Relaxed surfaces of Ca2Ti3O8 (C2/m)

Miller indices refer to the conventional cell with roughly a = 11.2 Å, b = 6.1 Å, c = 5.1 Å, beta = 110.5°. A slab's termination, or an adsorbate's site, needn't be the most stable one. Unless it was free, the lattice is the bulk crystal's, which may come from another functional.

A (100) slab (4 Ca, 16 O and 6 Ti atoms), relaxed in r2SCAN+rVV10:
26
Lattice="5.0393 0 0 0 6.0555 0 0 0 24.8928" pbc="T T F"
Ca 3.049 0 7.895
O 0.042 0 8.647
O 2.216 1.695 8.82
O 4.762 3.028 8.83
O 2.216 4.361 8.82
Ti 0.619 1.456 9.816
Ti 0.619 4.599 9.816
Ti 3.155 3.028 9.864
O 1.23 0 10.886
O 4.067 1.673 10.93
O 1.439 3.028 10.882
O 4.067 4.382 10.93
Ca 3.145 0 12.192
Ca 4.99 3.028 12.701
O 1.656 0 14.011
O 4.068 1.354 13.963
O 1.866 3.028 14.007
O 4.068 4.701 13.963
Ti 4.98 0 15.029
Ti 2.476 1.571 15.077
Ti 2.476 4.484 15.077
O 3.372 0 16.063
O 0.88 1.333 16.073
O 0.88 4.722 16.073
O 3.053 3.028 16.245
Ca 0.047 3.028 16.998

A (100) slab (6 Ca, 24 O and 9 Ti atoms), relaxed in r2SCAN+rVV10 with the first 15 atoms held:
39
Lattice="5.0393 0 0 0 6.0555 0 0 0 30.0853" pbc="T T F"
Ca 3.157 0 12.19
Ca 4.978 3.028 12.703
O 1.657 0 14.006
O 4.1 1.334 13.963
O 1.877 3.028 13.96
O 4.1 4.721 13.963
Ti 0 0 15.043
Ti 2.52 1.612 15.043
Ti 2.52 4.444 15.043
O 3.382 0 16.08
O 0.939 1.334 16.122
O 3.163 3.028 16.125
O 0.939 4.721 16.122
Ca 0.062 3.028 17.383
Ca 1.882 0 17.895
Ca 3.048 0 7.894
O 0.04 0 8.649
O 2.214 1.694 8.819
O 4.76 3.028 8.829
O 2.214 4.361 8.819
Ti 0.618 1.456 9.818
Ti 0.618 4.599 9.818
Ti 3.153 3.028 9.861
O 1.23 0 10.887
O 4.065 1.675 10.93
O 1.436 3.028 10.881
O 4.065 4.381 10.93
O 3.809 0 19.199
O 0.975 1.675 19.155
O 3.603 3.028 19.204
O 0.975 4.381 19.155
Ti 1.887 3.028 20.224
Ti 4.421 1.456 20.268
Ti 4.421 4.599 20.268
O 2.825 1.694 21.267
O 0.279 3.028 21.256
O 2.825 4.361 21.267
O 4.999 0 21.436
Ca 1.991 0 22.191
